Relaxed structures: Ag on Cd2SeTe(110)

The contact is strained to fit the semiconductor's face, in one or more orientations, and the learned potential PET-MAD chose the terminations. DFT then relaxed each cell, with the semiconductor's middle held.

A periodic cell with two interfaces (Ag90Cd44Se24Te20), relaxed in r2SCAN:
178
Lattice="-9.0015 0 0 -4.5008 -12.6484 0 2.2992 2.0996 39.0066" pbc="T T T"
Te -11.252 -11.068 0
Te -6.751 -11.068 0
Cd -9.002 -6.435 0
Cd -4.501 -6.435 0
Te -6.751 -4.744 0
Te -2.25 -4.744 0
Cd -9.002 -0.111 0
Cd -4.501 -0.111 0
Cd -11.252 -9.375 2.25
Cd -6.751 -9.375 2.25
Se -9.002 -7.905 2.25
Se -4.501 -7.905 2.25
Cd -6.751 -3.051 2.25
Cd -2.25 -3.051 2.25
Se -9.002 -1.581 2.25
Se -4.501 -1.581 2.25
Te -11.252 -11.068 4.5
Te -6.751 -11.068 4.5
Cd -9.002 -6.435 4.5
Cd -4.501 -6.435 4.5
Te -6.751 -4.744 4.5
Te -2.25 -4.744 4.5
Cd -4.501 -0.111 4.5
Cd 0 -0.111 4.5
Se -9.002 -7.929 6.699
Se -4.502 -7.919 6.734
Se -9.002 -1.631 6.68
Cd -11.246 -9.392 6.778
Cd -6.759 -9.392 6.777
Cd -6.722 -3.045 6.754
Cd -2.281 -3.045 6.754
Se -4.501 -1.556 6.769
Cd 0.001 -0.079 8.819
Cd -4.501 -6.351 8.899
Te -11.244 -11.093 9.027
Te -6.759 -11.095 9.024
Cd -8.997 -6.489 8.95
Te -6.795 -4.724 9.02
Te -2.203 -4.732 9.016
Cd -4.502 -0.178 9.106
Se -8.993 -8.109 11.03
Se -4.496 -7.702 11.194
Se -9.009 -1.324 11.197
Cd -11.395 -9.44 11.296
Cd -6.589 -9.446 11.293
Cd -6.96 -3.166 11.337
Cd -2.044 -3.178 11.335
Se -4.498 -1.691 11.297
Ag -4.491 -10.249 13.584
Ag -8.989 -7.623 13.621
Ag -4.49 -5.169 13.646
Ag -7.444 -5.113 13.583
Ag -1.53 -5.112 13.584
Ag -7.504 -0.098 13.594
Ag -4.491 -0.114 13.571
Ag -1.467 -0.094 13.588
Ag -6.018 -7.686 13.651
Ag -2.958 -7.689 13.654
Ag -8.989 -2.705 13.668
Ag -10.492 -10.299 13.756
Ag -7.479 -10.299 13.758
Ag -5.96 -2.664 13.826
Ag -3.008 -2.662 13.832
Ag -8.989 -5.97 15.926
Ag -8.985 -11.058 16.01
Ag -5.951 -11.051 15.993
Ag -12.023 -11.049 15.99
Ag -10.474 -8.483 15.966
Ag -7.499 -8.482 15.963
Ag -4.486 -8.508 15.975
Ag -5.995 -5.985 15.956
Ag -2.975 -5.981 15.955
Ag -7.508 -3.443 16.02
Ag -1.463 -3.444 16.027
Ag -5.991 -0.88 15.983
Ag -2.978 -0.877 15.984
Ag 0.014 -0.926 15.96
Ag -4.482 -3.458 16.088
Ag -8.975 -9.297 18.308
Ag -5.993 -9.302 18.312
Ag -2.965 -9.306 18.309
Ag -10.471 -6.765 18.31
Ag -7.487 -6.767 18.31
Ag -4.479 -6.769 18.301
Ag -8.974 -4.249 18.315
Ag -5.997 -4.246 18.334
Ag -2.962 -4.249 18.336
Ag -7.475 -1.712 18.35
Ag -4.475 -1.695 18.344
Ag -5.985 0.819 18.332
Ag -2.972 0.823 18.338
Ag 0.023 0.797 18.328
Ag -1.484 -1.708 18.353
Ag -4.478 -10.115 20.643
Ag -5.983 -7.576 20.633
Ag -2.978 -7.577 20.628
Ag -7.495 -5.033 20.645
Ag -4.479 -5.043 20.633
Ag -1.463 -5.037 20.638
Ag -10.468 -10.114 20.679
Ag -7.496 -10.108 20.681
Ag -8.98 -7.579 20.662
Ag -8.979 -2.516 20.686
Ag -5.961 -2.52 20.691
Ag -3.001 -2.52 20.689
Ag -7.479 0.021 20.672
Ag -4.478 0.026 20.675
Ag -1.477 0.02 20.671
Ag -4.469 -8.389 22.935
Ag -6.003 -5.809 22.935
Ag -2.937 -5.811 22.934
Ag -5.976 -10.88 23.035
Ag -2.967 -10.88 23.036
Ag -10.487 -8.37 22.988
Ag -7.457 -8.372 22.991
Ag -8.975 -5.794 22.984
Ag -7.445 -3.307 23.02
Ag -1.499 -3.308 23.019
Ag 0.031 -0.752 23.001
Ag -5.979 -0.746 22.992
Ag -2.959 -0.748 22.993
Ag -8.972 -10.891 23.066
Ag -4.471 -3.374 23.053
Ag -4.47 -6.61 25.097
Ag -7.484 -6.625 25.245
Ag -1.455 -6.631 25.247
Ag -4.469 -1.638 25.219
Ag -7.447 -1.595 25.301
Ag -1.487 -1.594 25.302
Ag 0.03 0.953 25.339
Ag -8.973 -9.104 25.35
Ag -5.914 -9.112 25.376
Ag -3.024 -9.111 25.381
Ag -8.973 -4.031 25.356
Ag -5.961 1.023 25.367
Ag -2.982 1.02 25.366
Ag -5.984 -4.116 25.457
Ag -2.95 -4.115 25.455
Cd -4.447 -7.611 27.62
Cd -8.967 -7.18 27.642
Cd 0.039 -1.124 27.641
Se -6.581 -5.75 27.762
Se -2.334 -5.731 27.767
Cd -4.465 -0.816 27.863
Se -6.77 0.541 27.897
Se -2.153 0.541 27.89
Te -8.953 -8.905 29.889
Te -4.453 -8.978 30.049
Cd -6.705 -4.358 30.035
Cd -2.2 -4.353 30.047
Te -4.455 -2.664 29.976
Te 0.049 -2.674 29.985
Cd -11.183 -10.627 30.096
Cd -6.723 -10.626 30.094
Cd -8.953 -7.305 32.22
Cd -4.453 -0.979 32.232
Cd 0.049 -0.957 32.231
Cd -4.455 -7.243 32.269
Se -6.715 -5.817 32.281
Se -2.192 -5.82 32.284
Se -6.692 0.5 32.292
Se -2.212 0.501 32.29
Cd -11.203 -10.66 34.506
Cd -6.702 -10.66 34.506
Te -8.953 -8.968 34.506
Te -4.452 -8.968 34.506
Cd -6.702 -4.336 34.506
Cd -2.202 -4.336 34.506
Te -4.452 -2.644 34.506
Te 0.049 -2.644 34.506
Cd -8.953 -7.275 36.756
Cd -4.452 -7.275 36.756
Se -6.702 -5.805 36.756
Se -2.202 -5.805 36.756
Cd -4.452 -0.951 36.756
Cd 0.049 -0.951 36.756
Se -6.702 0.519 36.756
Se -2.202 0.519 36.756

A periodic cell with two interfaces (Ag73Cd44Se23Te20), relaxed in r2SCAN:
160
Lattice="9.0015 0 0 0 12.6484 0 2.9698 -2.9199 35.3955" pbc="T T T"
Te 2.25 1.581 0
Te 6.751 1.581 0
Cd 0 6.213 0
Cd 4.501 6.213 0
Te 2.25 7.905 0
Te 6.751 7.905 0
Cd 0 12.537 0
Cd 4.501 12.537 0
Cd 2.25 3.273 2.25
Cd 6.751 3.273 2.25
Se 4.501 4.744 2.25
Se 9.002 4.744 2.25
Cd 2.25 9.598 2.25
Cd 6.751 9.598 2.25
Se 4.501 11.068 2.25
Se 9.002 11.068 2.25
Cd 4.501 -0.111 4.5
Cd 9.002 -0.111 4.5
Te 2.25 1.581 4.5
Te 6.751 1.581 4.5
Cd 4.501 6.213 4.5
Cd 9.002 6.213 4.5
Te 2.25 7.905 4.5
Te 6.751 7.905 4.5
Cd 2.269 3.288 6.748
Cd 6.744 3.327 6.721
Se 9.014 4.747 6.69
Se 4.509 11.023 6.699
Se 8.997 10.979 6.654
Se 4.498 4.774 6.752
Cd 2.284 9.537 6.808
Cd 6.72 9.513 6.818
Cd 8.967 -0.054 8.721
Cd 4.527 -0.23 8.95
Cd 9.004 6.349 8.86
Te 2.295 1.54 9.025
Te 6.69 1.614 9.019
Te 2.336 7.941 9.132
Cd 4.547 5.94 9.224
Te 6.691 7.95 9.163
Se 9.057 4.331 10.588
Cd 2.935 3.836 10.695
Ag 5.824 3.754 10.705
Se 8.972 11.127 10.935
Ag 4.453 8.387 11.213
Se 4.482 11.148 11.278
Cd 1.765 9.387 11.809
Cd 7.047 9.537 11.832
Cd 7.465 1.634 12.017
Ag 1.521 1.568 12.06
Ag 7.393 5.76 12.14
Ag 4.443 1.587 12.18
Ag 4.47 5.702 12.164
Ag 1.51 5.868 12.209
Ag 2.956 -0.602 13.45
Ag 5.976 -0.572 13.421
Ag 8.976 -0.488 13.393
Ag 8.999 3.599 13.532
Ag 8.928 7.828 13.507
Ag 2.961 3.623 13.594
Ag 5.968 3.631 13.587
Ag 3.008 7.722 13.616
Ag 5.946 7.699 13.583
Ag 7.439 9.938 14.749
Ag 1.491 9.92 14.771
Ag 4.471 9.881 14.84
Ag 1.487 1.49 14.884
Ag 7.463 1.495 14.873
Ag 4.471 1.513 14.976
Ag 1.473 5.677 15.02
Ag 4.456 5.669 15.041
Ag 7.486 5.662 14.989
Ag 8.981 -0.652 16.197
Ag 5.98 -0.634 16.221
Ag 2.968 -0.638 16.275
Ag 5.971 3.59 16.432
Ag 8.975 3.576 16.39
Ag 2.977 7.792 16.419
Ag 5.969 7.771 16.4
Ag 8.977 7.782 16.351
Ag 2.963 3.58 16.453
Ag 7.481 9.885 17.613
Ag 7.475 1.487 17.706
Ag 10.483 1.474 17.747
Ag 4.476 9.923 17.697
Ag 10.468 9.904 17.666
Ag 4.46 1.477 17.799
Ag 7.468 5.665 17.843
Ag 4.465 5.643 17.879
Ag 10.468 5.653 17.857
Ag 5.989 -0.623 19.01
Ag 8.965 -0.622 18.993
Ag 2.963 -0.626 19.122
Ag 2.967 7.722 19.207
Ag 5.95 7.75 19.207
Ag 8.982 7.755 19.187
Ag 2.971 3.581 19.336
Ag 5.98 3.566 19.282
Ag 8.963 3.571 19.252
Ag 7.469 9.88 20.408
Ag 4.43 9.882 20.511
Ag 10.505 9.879 20.5
Ag 7.473 1.438 20.596
Ag 10.453 1.476 20.649
Ag 4.487 1.475 20.675
Ag 4.518 5.645 20.802
Ag 10.427 5.649 20.79
Ag 7.469 5.687 20.759
Ag 8.965 -0.751 21.739
Ag 5.968 -0.746 21.754
Ag 2.974 7.814 21.942
Ag 2.974 -0.603 21.963
Ag 5.958 7.92 21.99
Ag 8.978 7.907 21.975
Ag 5.994 3.527 22.114
Ag 8.94 3.529 22.088
Ag 2.967 3.665 22.205
Ag 7.469 10.091 23.259
Ag 4.498 10.085 23.4
Ag 10.44 10.09 23.388
Cd 4.902 5.84 23.624
Cd 10.07 5.831 23.617
Cd 5.105 0.476 24.017
Cd 9.812 0.456 24.025
Se 7.469 1.972 24.076
Se 2.952 2.012 24.311
Se 7.476 7.66 24.325
Se 2.953 8.064 24.57
Te 5.291 -1.313 26.328
Te 9.648 -1.317 26.336
Te 5.199 4.986 26.332
Te 9.728 4.993 26.329
Cd 7.47 9.456 26.334
Cd 7.468 3.304 26.38
Cd 2.958 3.319 26.638
Cd 2.971 9.771 26.661
Cd 5.268 0.339 28.635
Cd 9.669 0.341 28.637
Se 7.468 1.851 28.645
Cd 5.234 6.664 28.601
Cd 9.702 6.666 28.602
Se 2.968 1.73 28.739
Se 2.968 8.109 28.724
Se 7.467 8.14 28.664
Te 5.22 -1.339 30.895
Te 9.721 -1.339 30.895
Cd 2.97 3.293 30.895
Cd 7.471 3.293 30.895
Te 5.22 4.985 30.895
Te 9.721 4.985 30.895
Cd 2.97 9.617 30.895
Cd 7.471 9.617 30.895
Cd 5.22 0.353 33.145
Cd 9.721 0.353 33.145
Se 2.97 1.824 33.145
Se 7.471 1.824 33.145
Cd 5.22 6.678 33.145
Cd 9.721 6.678 33.145
Se 2.97 8.148 33.145
Se 7.471 8.148 33.145

A periodic cell with two interfaces (Ag72Cd33Se19Te15), relaxed in r2SCAN:
139
Lattice="0 6.3242 0 -13.5023 0 0 0.0285 0.8678 39.7782" pbc="T T T"
Te -11.252 1.581 0
Te -6.751 1.581 0
Te -2.25 1.581 0
Cd -9.002 6.213 0
Cd -4.501 6.213 0
Cd 0 6.213 0
Cd -11.252 3.273 2.25
Cd -6.751 3.273 2.25
Cd -2.25 3.273 2.25
Se -9.002 4.744 2.25
Se -4.501 4.744 2.25
Se 0 4.744 2.25
Te -11.252 1.581 4.5
Te -6.751 1.581 4.5
Te -2.25 1.581 4.5
Cd -9.002 6.213 4.5
Cd -4.501 6.213 4.5
Cd 0 6.213 4.5
Cd -11.258 3.288 6.743
Cd -2.256 3.284 6.749
Se -8.997 4.725 6.725
Se -4.523 4.702 6.676
Se -0.005 4.725 6.712
Cd -6.764 3.234 6.786
Cd -8.938 6.237 8.928
Cd -4.503 6.176 8.872
Te -11.262 1.539 8.982
Te -2.273 1.592 8.999
Cd -0.076 6.175 8.952
Te -6.734 1.644 9.125
Se -4.458 4.737 11.117
Cd -11.259 3.425 11.18
Se -0.058 4.785 11.223
Se -9.044 4.894 11.233
Cd -6.759 3.327 11.573
Cd -2.585 2.39 11.695
Ag -12.079 0.773 11.805
Ag -5.284 0.847 11.822
Ag -9.883 6.488 13.636
Ag -0.533 1.471 13.729
Ag -3.162 6.545 13.693
Ag -7.223 1.464 13.776
Ag -11.313 2.596 13.839
Ag -4.551 2.726 13.767
Ag -8.622 3.909 13.802
Ag -1.786 4.042 13.795
Ag -12.585 5.203 13.802
Ag -5.901 5.234 13.812
Ag -11.977 0.754 15.814
Ag -5.2 0.805 15.811
Ag -9.265 2.031 15.794
Ag -2.497 2.088 15.782
Ag -13.3 3.339 15.834
Ag -6.551 3.355 15.805
Ag -10.603 4.586 15.779
Ag -3.826 4.63 15.769
Ag -7.927 5.868 15.77
Ag -1.161 5.889 15.796
Ag -7.225 1.438 17.831
Ag -0.481 1.434 17.848
Ag -11.282 2.686 17.832
Ag -4.524 2.715 17.813
Ag -8.586 3.96 17.821
Ag -5.868 5.239 17.844
Ag -9.924 6.489 17.84
Ag -3.173 6.513 17.849
Ag -1.833 3.969 17.851
Ag -12.633 5.229 17.864
Ag -11.955 0.811 19.898
Ag -5.207 0.816 19.892
Ag -9.251 2.075 19.875
Ag -2.503 2.075 19.887
Ag -13.295 3.331 19.894
Ag -6.554 3.335 19.872
Ag -10.595 4.591 19.88
Ag -3.852 4.596 19.891
Ag -7.911 5.865 19.881
Ag -1.153 5.862 19.909
Ag -0.461 1.44 21.94
Ag -7.239 1.454 21.922
Ag -11.26 2.712 21.928
Ag -4.548 2.706 21.946
Ag -1.825 3.956 21.943
Ag -12.604 5.233 21.927
Ag -5.904 5.225 21.925
Ag -9.924 6.501 21.927
Ag -3.19 6.498 21.928
Ag -8.579 3.976 21.951
Ag -13.264 3.325 23.947
Ag -3.866 4.587 23.948
Ag -11.923 0.805 23.997
Ag -5.245 0.821 23.956
Ag -2.534 2.041 23.964
Ag -9.266 2.061 23.986
Ag -6.589 3.351 24.015
Ag -10.551 4.638 24.017
Ag -7.921 5.902 24.016
Ag -1.121 5.901 23.956
Ag -1.717 4.042 25.851
Ag -11.252 2.706 25.994
Ag -12.532 5.213 25.992
Ag -5.938 5.305 25.97
Ag -3.301 6.387 25.977
Ag -0.339 1.383 26.062
Ag -7.247 1.51 26.094
Ag -4.697 2.735 26.055
Ag -8.633 3.935 26.071
Ag -9.878 6.578 26.135
Se -2.5 2.123 27.406
Cd -6.695 3.78 28.228
Cd -11.18 4.237 28.413
Se -8.89 5.633 28.519
Se -4.554 5.552 28.535
Se -13.466 5.739 28.563
Cd -2.205 4.38 28.916
Te -11.178 2.478 30.649
Cd -4.507 0.755 30.722
Te -6.751 2.442 30.698
Cd -8.973 0.702 30.79
Cd -13.441 0.831 30.842
Te -2.237 2.445 30.986
Cd -11.212 4.096 32.969
Cd -6.714 4.126 32.982
Se -13.436 5.614 33.05
Se -8.974 5.59 33.049
Se -4.502 5.641 33.03
Cd -2.232 4.242 33.118
Te -11.223 2.448 35.278
Te -6.723 2.448 35.278
Te -2.222 2.448 35.278
Cd -13.474 7.081 35.278
Cd -8.973 7.081 35.278
Cd -4.472 7.081 35.278
Cd -11.223 4.141 37.528
Cd -6.723 4.141 37.528
Cd -2.222 4.141 37.528
Se -13.474 5.611 37.528
Se -8.973 5.611 37.528
Se -4.472 5.611 37.528

A periodic cell with two interfaces (Ag65Cd33Se19Te15), relaxed in r2SCAN:
132
Lattice="4.5008 6.3242 0 -9.0015 6.3242 0 -1.6114 -2.2533 38.7766" pbc="T T T"
Te -2.25 1.58 0
Cd -4.501 6.213 0
Cd 0 6.213 0
Te -6.751 7.905 0
Te -2.25 7.905 0
Cd -4.501 12.537 0
Cd -2.25 3.273 2.25
Cd 2.25 3.273 2.25
Se -4.501 4.744 2.25
Se 0 4.744 2.25
Cd -2.25 9.598 2.25
Se -4.501 11.068 2.25
Te -2.25 1.58 4.5
Cd -9.002 6.213 4.5
Cd -4.501 6.213 4.5
Cd 0 6.213 4.5
Te -6.751 7.905 4.5
Te -2.25 7.905 4.5
Se -0.013 4.731 6.728
Se -4.508 4.752 6.744
Se -4.495 11.033 6.696
Cd -2.271 3.283 6.755
Cd 2.241 3.271 6.767
Cd -2.235 9.571 6.788
Cd -9.012 6.256 8.86
Te -2.297 1.565 8.987
Cd -4.462 6.213 8.999
Cd -0.031 6.166 8.994
Te -6.731 7.891 9.011
Te -2.236 7.939 9.088
Se -4.576 11.199 11.125
Se -0.016 4.692 11.203
Se -4.492 4.827 11.289
Cd -6.708 9.481 11.313
Cd -2.348 9.657 11.326
Cd -2.23 3.023 11.369
Ag -0.132 -0.126 13.519
Ag -3.829 6.745 13.491
Ag -2.938 1.07 13.58
Ag -0.538 2.701 13.65
Ag -0.907 5.671 13.587
Ag -4.271 9.55 13.595
Ag -3.425 3.855 13.742
Ag 1.879 4.483 13.746
Ag -6.292 5.042 13.652
Ag -6.706 7.917 13.659
Ag -1.437 8.45 13.701
Ag 0.575 1.437 15.922
Ag -8.01 4.913 15.892
Ag -2.642 5.527 15.883
Ag 2.675 6.071 15.91
Ag -5.516 6.602 15.905
Ag -0.164 7.201 15.896
Ag -3.151 8.343 15.916
Ag -2.249 2.63 15.959
Ag -5.139 3.744 15.97
Ag 0.15 4.338 15.955
Ag -5.942 9.499 15.959
Ag -1.124 1.327 18.244
Ag -3.966 2.465 18.229
Ag 1.329 3.057 18.218
Ag -6.84 3.629 18.211
Ag -4.358 5.361 18.217
Ag 0.951 5.94 18.235
Ag -7.259 6.497 18.206
Ag -1.913 7.092 18.195
Ag -4.796 8.208 18.215
Ag -5.209 11.114 18.232
Ag -1.533 4.229 18.25
Ag -5.662 2.34 20.534
Ag -0.379 2.93 20.524
Ag -3.256 4.067 20.537
Ag 2.062 4.66 20.544
Ag -6.094 5.224 20.508
Ag -0.766 5.796 20.542
Ag -3.605 6.943 20.519
Ag -6.501 8.112 20.491
Ag -4.033 9.802 20.513
Ag -2.821 1.21 20.56
Ag -8.951 6.359 20.554
Ag -5.353 6.847 22.74
Ag 0.84 1.69 22.786
Ag -2.084 2.811 22.848
Ag -4.979 3.965 22.822
Ag -7.773 5.06 22.818
Ag -2.493 5.638 22.82
Ag -2.861 8.543 22.813
Ag -5.74 9.755 22.811
Ag -1.667 -0.072 22.854
Ag 0.351 4.482 22.861
Ag -0.061 7.4 22.85
Ag -0.766 1.537 25.029
Ag -7.001 6.681 25.032
Ag -4.608 8.48 25.011
Ag -3.856 2.738 25.086
Ag -4.278 5.584 25.086
Ag 1.661 3.332 25.164
Ag -6.631 3.848 25.186
Ag -9.335 5.034 25.192
Ag -1.93 7.216 25.157
Ag -1.536 4.338 25.272
Se 0.668 6.021 25.321
Cd 0.589 0.857 27.393
Cd -3.83 7.229 27.409
Se -1.628 2.616 27.538
Se -6.148 8.809 27.541
Se -6.105 2.583 27.582
Cd -3.842 1.105 27.671
Te -3.873 5.67 29.743
Cd -6.133 3.986 29.846
Cd -1.619 3.984 29.836
Te 0.657 5.632 29.8
Te -8.393 5.661 29.751
Cd -6.099 10.232 29.78
Cd -3.864 1.019 32.025
Cd 0.634 1.017 32.011
Cd -3.867 7.344 32.013
Se -6.116 2.483 32.056
Se -1.617 2.485 32.05
Se -6.117 8.801 32.051
Cd -6.112 3.96 34.276
Cd -1.611 3.96 34.276
Te -8.362 5.651 34.276
Te -3.862 5.651 34.276
Te 0.639 5.651 34.276
Cd -6.112 10.284 34.276
Cd -3.862 1.02 36.526
Cd 0.639 1.02 36.526
Se -6.112 2.49 36.526
Se -1.611 2.49 36.526
Cd -3.862 7.344 36.526
Se -6.112 8.814 36.526
